Relaxed structures: Fm-3m SrO(100) on Cmc21 Gd3GaO6(110)

6 cells of SrO(100) on 2 of Gd3GaO6(110), with [011] along [1-10]; the film is strained by −0.2% and −1.9% in the plane and +0.8% along its normal. The learned potential PET-MAD placed the film on the substrate, for up to three pairs of terminations. DFT then relaxed up to 6 Å on each side of the interface, with the rest of the substrate held and the rest of the film rigid, and the same atoms of each slab alone.

The interface (12 Ga, 36 Gd, 114 O and 42 Sr atoms), relaxed in r2SCAN+rVV10:
204
Lattice="0 7.1407 0 -10.8969 0 0 0 0 51.2" pbc="T T F"
O -9.717 6.855 6.786
O -4.268 6.855 6.786
O -9.593 2.862 7.037
O -4.144 2.862 7.037
Gd -10.438 4.82 7.064
Gd -4.989 4.82 7.064
Ga -10.406 1.279 7.518
Ga -4.958 1.279 7.518
O -6.751 1.398 7.836
O -1.303 1.398 7.836
O -6.684 4.799 8.307
O -1.236 4.799 8.307
Gd -7.948 6.745 8.412
Gd -2.499 6.745 8.412
Gd -8.13 3.044 8.943
Gd -2.681 3.044 8.943
O -9.342 4.996 8.872
O -3.894 4.996 8.872
O -9.433 1.11 9.188
O -3.984 1.11 9.188
O -6.743 6.877 10.294
O -1.294 6.877 10.294
Gd -10.889 4.856 10.474
Gd -5.44 4.856 10.474
O -6.676 2.964 10.677
O -1.228 2.964 10.677
O -9.405 3.222 10.964
O -3.957 3.222 10.964
Gd -10.637 1.367 11.075
Gd -5.189 1.367 11.075
O -9.585 6.468 11.685
O -4.137 6.468 11.685
Ga -7.759 6.652 11.823
Ga -2.311 6.652 11.823
O -6.8 5.167 12.434
O -1.352 5.167 12.434
Gd -7.929 3.183 12.555
Gd -2.481 3.183 12.555
O -7.005 0.855 12.894
O -1.556 0.855 12.894
O -9.729 1.53 13.433
O -4.281 1.53 13.433
Gd -10.653 6.341 13.773
Gd -5.205 6.341 13.773
O -9.524 4.358 13.894
O -4.076 4.358 13.894
Ga -10.483 2.873 14.504
Ga -5.035 2.873 14.504
O -6.854 3.081 14.671
O -1.406 3.081 14.671
Gd -7.929 1.04 15.241
Gd -2.481 1.04 15.241
O -6.688 6.309 15.423
O -1.239 6.309 15.423
O -9.412 6.579 15.639
O -3.963 6.579 15.639
Gd -8.181 4.657 15.928
Gd -2.732 4.657 15.928
O -9.524 2.607 16.088
O -4.076 2.607 16.088
O -6.8 1.363 17.201
O -1.352 1.363 17.201
Gd -5.457 6.453 17.362
Gd -0.008 6.453 17.362
O -6.688 4.531 17.651
O -1.239 4.531 17.651
O -9.412 4.802 17.867
O -3.963 4.802 17.867
Gd -10.653 2.929 18.049
Gd -5.205 2.929 18.049
O -9.578 0.888 18.619
O -4.13 0.888 18.619
Ga -7.759 1.097 18.785
Ga -2.311 1.097 18.785
O -6.8 6.752 19.396
O -1.352 6.752 19.396
Gd -7.929 4.769 19.517
Gd -2.481 4.769 19.517
O -7.005 2.44 19.857
O -1.556 2.44 19.857
O -9.729 3.115 20.395
O -4.281 3.115 20.395
Gd -10.653 0.786 20.735
Gd -5.205 0.786 20.735
O -9.524 5.944 20.856
O -4.076 5.944 20.856
Ga -10.492 4.46 21.403
Ga -5.03 4.457 21.469
O -6.842 4.652 21.622
O -1.397 4.655 21.676
Gd -7.902 2.608 22.214
Gd -2.492 2.633 22.279
O -6.698 0.71 22.361
O -1.264 0.771 22.384
O -9.431 1.014 22.609
O -4.008 1.038 22.668
O -9.435 4.185 22.914
Gd -8.208 6.232 22.851
Gd -2.774 6.268 22.931
O -4.099 4.216 23.077
O -6.689 2.844 24.186
Gd -5.562 0.807 24.338
O -1.444 2.862 24.307
Gd -0.047 0.906 24.362
O -6.68 6.095 24.507
O -1.215 6.083 24.506
Gd -10.653 4.374 24.763
O -9.447 6.324 24.86
Gd -5.24 4.486 25.041
O -3.974 6.436 25.014
O -9.527 2.459 25.418
Ga -7.758 2.664 25.78
Ga -1.975 2.857 26.211
O -6.919 1.124 26.39
O -3.559 3.797 26.406
Gd -2.268 6.082 26.45
Gd -7.989 6.309 26.421
O -1.486 1.098 26.457
O -7.138 4.231 26.553
O -0.858 4.292 26.697
O -9.007 6.295 28.459
Sr -0.068 1.025 28.694
O -1.964 6.254 28.75
Sr -10.896 4.442 28.927
Sr -7.213 1.011 29.017
Sr -3.722 0.965 28.988
Sr -7.23 4.372 29.043
Sr -3.748 4.365 28.982
O -5.503 6.253 29.034
O -9.125 2.681 29.124
O -1.873 2.68 29.115
O -5.469 2.669 29.259
O -3.657 0.883 31.529
O -0.033 0.852 31.493
Sr -1.832 2.677 31.546
O -0.025 4.515 31.525
Sr -1.853 6.257 31.496
O -7.318 0.878 31.574
Sr -9.144 2.669 31.561
O -7.328 4.489 31.585
O -3.656 4.476 31.569
Sr -5.479 6.249 31.553
Sr -9.119 6.269 31.576
Sr -5.473 2.682 31.651
Sr -7.3 0.897 34.145
Sr -3.667 0.897 34.145
Sr -0.035 0.897 34.145
O -9.116 2.682 34.145
O -5.484 2.682 34.145
O -1.851 2.682 34.145
Sr -7.3 4.467 34.145
Sr -3.667 4.467 34.145
Sr -0.035 4.467 34.145
O -9.116 6.252 34.145
O -5.484 6.252 34.145
O -1.851 6.252 34.145
O -7.3 0.897 36.74
O -3.667 0.897 36.74
O -0.035 0.897 36.74
Sr -9.116 2.682 36.74
Sr -5.484 2.682 36.74
Sr -1.851 2.682 36.74
O -7.3 4.467 36.74
O -3.667 4.467 36.74
O -0.035 4.467 36.74
Sr -9.116 6.252 36.74
Sr -5.484 6.252 36.74
Sr -1.851 6.252 36.74
Sr -7.3 0.897 39.335
Sr -3.667 0.897 39.335
Sr -0.035 0.897 39.335
O -9.116 2.682 39.335
O -5.484 2.682 39.335
O -1.851 2.682 39.335
Sr -7.3 4.467 39.335
Sr -3.667 4.467 39.335
Sr -0.035 4.467 39.335
O -9.116 6.252 39.335
O -5.484 6.252 39.335
O -1.851 6.252 39.335
O -7.301 0.898 41.925
O -3.668 0.898 41.925
O -0.036 0.898 41.925
Sr -9.116 2.683 41.929
Sr -5.483 2.683 41.929
Sr -1.851 2.683 41.929
O -7.301 4.469 41.925
O -3.668 4.469 41.925
O -0.036 4.469 41.925
Sr -9.116 6.254 41.929
Sr -5.483 6.254 41.929
Sr -1.851 6.254 41.929
O -9.117 2.678 44.421
O -5.484 2.678 44.421
O -1.852 2.678 44.421
O -9.117 6.248 44.421
O -5.484 6.248 44.421
O -1.852 6.248 44.421
Sr -7.3 0.896 44.498
Sr -3.667 0.896 44.498
Sr -0.035 0.896 44.498
Sr -7.3 4.467 44.498
Sr -3.667 4.467 44.498
Sr -0.035 4.467 44.498

The strained slab of Fm-3m SrO(100) alone (42 O and 42 Sr atoms), relaxed in r2SCAN+rVV10:
84
Lattice="0 7.1407 0 -10.8969 0 0 0 0 28.8" pbc="T T F"
Sr -7.295 0.896 6.66
Sr -3.663 0.896 6.66
Sr -0.031 0.896 6.66
O -9.111 2.68 6.722
O -5.479 2.68 6.722
O -1.847 2.68 6.722
Sr -7.295 4.466 6.66
Sr -3.663 4.466 6.66
Sr -0.031 4.466 6.66
O -9.111 6.25 6.722
O -5.479 6.25 6.722
O -1.847 6.25 6.722
O -7.295 0.896 9.196
O -3.663 0.896 9.196
O -0.03 0.896 9.196
Sr -9.111 2.681 9.222
Sr -5.479 2.681 9.222
Sr -1.847 2.681 9.222
O -7.295 4.466 9.196
O -3.663 4.466 9.196
O -0.03 4.466 9.196
Sr -9.111 6.251 9.222
Sr -5.479 6.251 9.222
Sr -1.847 6.251 9.222
Sr -7.295 0.896 11.805
Sr -3.662 0.896 11.805
Sr -0.03 0.896 11.805
O -9.111 2.681 11.805
O -5.478 2.681 11.805
O -1.846 2.681 11.805
Sr -7.295 4.466 11.805
Sr -3.662 4.466 11.805
Sr -0.03 4.466 11.805
O -9.111 6.252 11.805
O -5.478 6.252 11.805
O -1.846 6.252 11.805
O -7.295 0.896 14.4
O -3.662 0.896 14.4
O -0.03 0.896 14.4
Sr -9.111 2.681 14.4
Sr -5.478 2.681 14.4
Sr -1.846 2.681 14.4
O -7.295 4.466 14.4
O -3.662 4.466 14.4
O -0.03 4.466 14.4
Sr -9.111 6.252 14.4
Sr -5.478 6.252 14.4
Sr -1.846 6.252 14.4
Sr -7.295 0.896 16.995
Sr -3.662 0.896 16.995
Sr -0.03 0.896 16.995
O -9.111 2.681 16.995
O -5.478 2.681 16.995
O -1.846 2.681 16.995
Sr -7.295 4.466 16.995
Sr -3.662 4.466 16.995
Sr -0.03 4.466 16.995
O -9.111 6.252 16.995
O -5.478 6.252 16.995
O -1.846 6.252 16.995
O -7.296 0.898 19.586
O -3.663 0.898 19.586
O -0.031 0.898 19.586
Sr -9.111 2.683 19.589
Sr -5.478 2.683 19.589
Sr -1.846 2.683 19.589
O -7.296 4.468 19.586
O -3.663 4.468 19.586
O -0.031 4.468 19.586
Sr -9.111 6.253 19.589
Sr -5.478 6.253 19.589
Sr -1.846 6.253 19.589
O -9.111 2.678 22.081
O -5.479 2.678 22.081
O -1.847 2.678 22.081
O -9.111 6.248 22.081
O -5.479 6.248 22.081
O -1.847 6.248 22.081
Sr -7.295 0.896 22.158
Sr -3.662 0.896 22.158
Sr -0.03 0.896 22.158
Sr -7.295 4.466 22.158
Sr -3.662 4.466 22.158
Sr -0.03 4.466 22.158
